Relaxed structures from a DFT study of the gas-phase protolysis Ti(N(CH3)2)4 + HCl → Ti(N(CH3)2)3Cl + HN(CH3)2

They can include metastable forms and fragments. Learned potentials proposed many of the starting structures.

The products' complex (8 C, 1 Cl, 25 H, 4 N and 1 Ti atoms, singlet), relaxed in ωB97X-D3(BJ):
39
pbc="F F F"
Ti -0.207 0.233 0.475
C 0.898 2.498 1.825
H 1.188 1.632 2.439
H 1.806 3.1 1.629
H 0.204 3.111 2.432
N 0.279 2.064 0.585
C -0.018 3.179 -0.284
H -0.412 2.826 -1.245
H 0.892 3.778 -0.488
H -0.763 3.866 0.165
C -0.21 -2.888 -0.473
H 0.862 -2.828 -0.249
H -0.369 -2.486 -1.484
H -0.532 -3.945 -0.461
N -0.968 -2.067 0.477
C -2.411 -2.193 0.239
H -2.633 -1.838 -0.776
H -2.753 -3.241 0.322
H -2.957 -1.573 0.962
C 1.906 -1.387 1.744
H 2.561 -0.896 2.49
H 2.451 -2.276 1.368
H 1.015 -1.735 2.289
N 1.546 -0.473 0.68
C 2.707 0.147 0.075
H 3.362 -0.609 -0.401
H 3.316 0.693 0.823
H 2.402 0.868 -0.696
C -0.136 0.2 -2.523
H 0.884 -0.163 -2.326
H -0.62 -0.513 -3.22
H -0.057 1.172 -3.051
N -0.87 0.318 -1.286
C -2.23 0.793 -1.44
H -2.849 0.094 -2.036
H -2.269 1.779 -1.943
H -2.71 0.907 -0.453
Cl -1.521 0.239 2.393
H -0.783 -2.384 1.423

The products' complex (8 C, 1 Cl, 25 H, 4 N and 1 Ti atoms, singlet), relaxed in ωB97X-D3(BJ):
39
pbc="F F F"
Ti -0.247 0.277 0.425
C 0.81 2.594 1.727
H 1.756 3.154 1.592
H 0.999 1.768 2.428
H 0.078 3.271 2.21
N 0.314 2.091 0.46
C 0.154 3.148 -0.511
H -0.611 3.885 -0.196
H -0.145 2.739 -1.485
H 1.102 3.705 -0.653
C -2.525 -2.077 0.122
H -2.918 -3.102 0.243
H -2.623 -1.794 -0.935
H -3.118 -1.384 0.733
N -1.111 -1.982 0.506
C -0.292 -2.899 -0.293
H -0.325 -2.571 -1.342
H 0.752 -2.857 0.041
H -0.657 -3.941 -0.239
C -2.011 0.754 -1.752
H -2.6 0.952 -0.841
H -2.581 0.033 -2.37
H -1.953 1.703 -2.321
N -0.698 0.251 -1.404
C 0.172 0.023 -2.532
H -0.253 -0.722 -3.233
H 1.147 -0.356 -2.19
H 0.351 0.952 -3.11
C 2.686 0.035 0.386
H 3.351 -0.786 0.052
H 3.233 0.614 1.157
H 2.511 0.701 -0.47
N 1.432 -0.48 0.895
C 1.617 -1.319 2.061
H 2.213 -0.799 2.837
H 0.653 -1.574 2.525
H 2.148 -2.262 1.821
Cl -1.773 0.489 2.167
H -1.041 -2.233 1.487
